Relaxed structures from a DFT study of gaseous Ir(C5Me5)(C2H4); name: (ethylene)(pentamethylcyclopentadienyl)iridium

They can include metastable forms and fragments. An ion may have rearranged or come apart. Learned potentials proposed many of the starting structures.

The neutral form of Ir(C5Me5)(C2H4) (12 C, 19 H and 1 Ir atoms, singlet), relaxed in ωB97X-D3(BJ):
32
pbc="F F F"
Ir -0.156 -0.658 -0.86
C 0.29 -1.986 2.177
C 0.228 -0.746 1.335
C 1.387 -0.148 0.668
C 2.779 -0.702 0.745
C 0.978 1.028 0.004
C 1.831 2.019 -0.729
C -0.477 1.101 0.157
C -1.341 2.219 -0.342
C -0.907 0.055 1.089
C -2.29 -0.108 1.643
H 0.926 -2.752 1.709
H 0.713 -1.765 3.172
H -0.708 -2.423 2.319
H 3.414 -0.297 -0.055
H 3.247 -0.456 1.713
H 2.775 -1.798 0.647
H 2.089 2.874 -0.081
H 2.767 1.558 -1.074
H 1.31 2.411 -1.614
H -1.354 3.052 0.382
H -0.969 2.604 -1.302
H -2.376 1.879 -0.492
H -2.441 0.536 2.527
H -3.049 0.161 0.895
H -2.478 -1.148 1.943
C -1.534 -1.329 -2.246
C -0.376 -0.729 -2.914
H -2.514 -0.835 -2.265
H -1.623 -2.425 -2.289
H -0.465 0.226 -3.446
H 0.325 -1.416 -3.413

The cation of Ir(C5Me5)(C2H4) (12 C, 19 H and 1 Ir atoms, charge +1, doublet), relaxed in ωB97X-D3(BJ):
32
pbc="F F F"
Ir -0.495 -0.685 -0.735
C 0.224 -2.097 2.134
C 0.166 -0.831 1.337
C 1.276 -0.31 0.537
C 2.606 -0.976 0.395
C 0.872 0.92 -0.044
C 1.698 1.831 -0.895
C -0.523 1.129 0.324
C -1.355 2.31 -0.056
C -0.915 0.09 1.27
C -2.226 0.016 1.986
H 0.744 -2.893 1.582
H 0.779 -1.921 3.07
H -0.779 -2.457 2.396
H 3.15 -0.613 -0.487
H 3.221 -0.768 1.285
H 2.499 -2.067 0.314
H 2.21 2.569 -0.255
H 2.465 1.278 -1.453
H 1.08 2.385 -1.612
H -1.196 3.119 0.677
H -1.082 2.693 -1.048
H -2.425 2.061 -0.058
H -2.19 0.647 2.89
H -3.05 0.379 1.356
H -2.459 -1.01 2.299
C -1.272 -1.192 -2.64
C -0.135 -0.377 -2.835
H -2.286 -0.797 -2.768
H -1.177 -2.283 -2.746
H -0.25 0.678 -3.103
H 0.823 -0.827 -3.117

The anion of Ir(C5Me5)(C2H4) (12 C, 19 H and 1 Ir atoms, charge -1, doublet), relaxed in ωB97X-D3(BJ):
32
pbc="F F F"
Ir -0.125 -1.105 0.271
C 1.897 0.933 2.006
C 0.936 0.776 0.862
C 1.297 0.461 -0.497
C 2.691 0.263 -1.02
C 0.093 0.503 -1.283
C 0.008 0.3 -2.769
C -1.001 0.851 -0.414
C -2.425 1.078 -0.835
C -0.48 1.023 0.917
C -1.252 1.502 2.113
H 2.756 0.252 1.898
H 2.292 1.966 2.074
H 1.413 0.695 2.965
H 3.337 -0.2 -0.259
H 2.693 -0.407 -1.894
H 3.163 1.218 -1.326
H -0.973 -0.11 -3.056
H 0.77 -0.416 -3.112
H 0.156 1.245 -3.329
H -3.121 0.812 -0.024
H -2.616 2.133 -1.112
H -2.686 0.452 -1.702
H -2.294 1.149 2.077
H -0.814 1.116 3.046
H -1.273 2.608 2.183
C -1.201 -2.782 0.847
C -0.153 -3.139 -0.133
H -1.072 -3.134 1.885
H -2.258 -2.846 0.539
H 0.701 -3.738 0.226
H -0.459 -3.459 -1.143
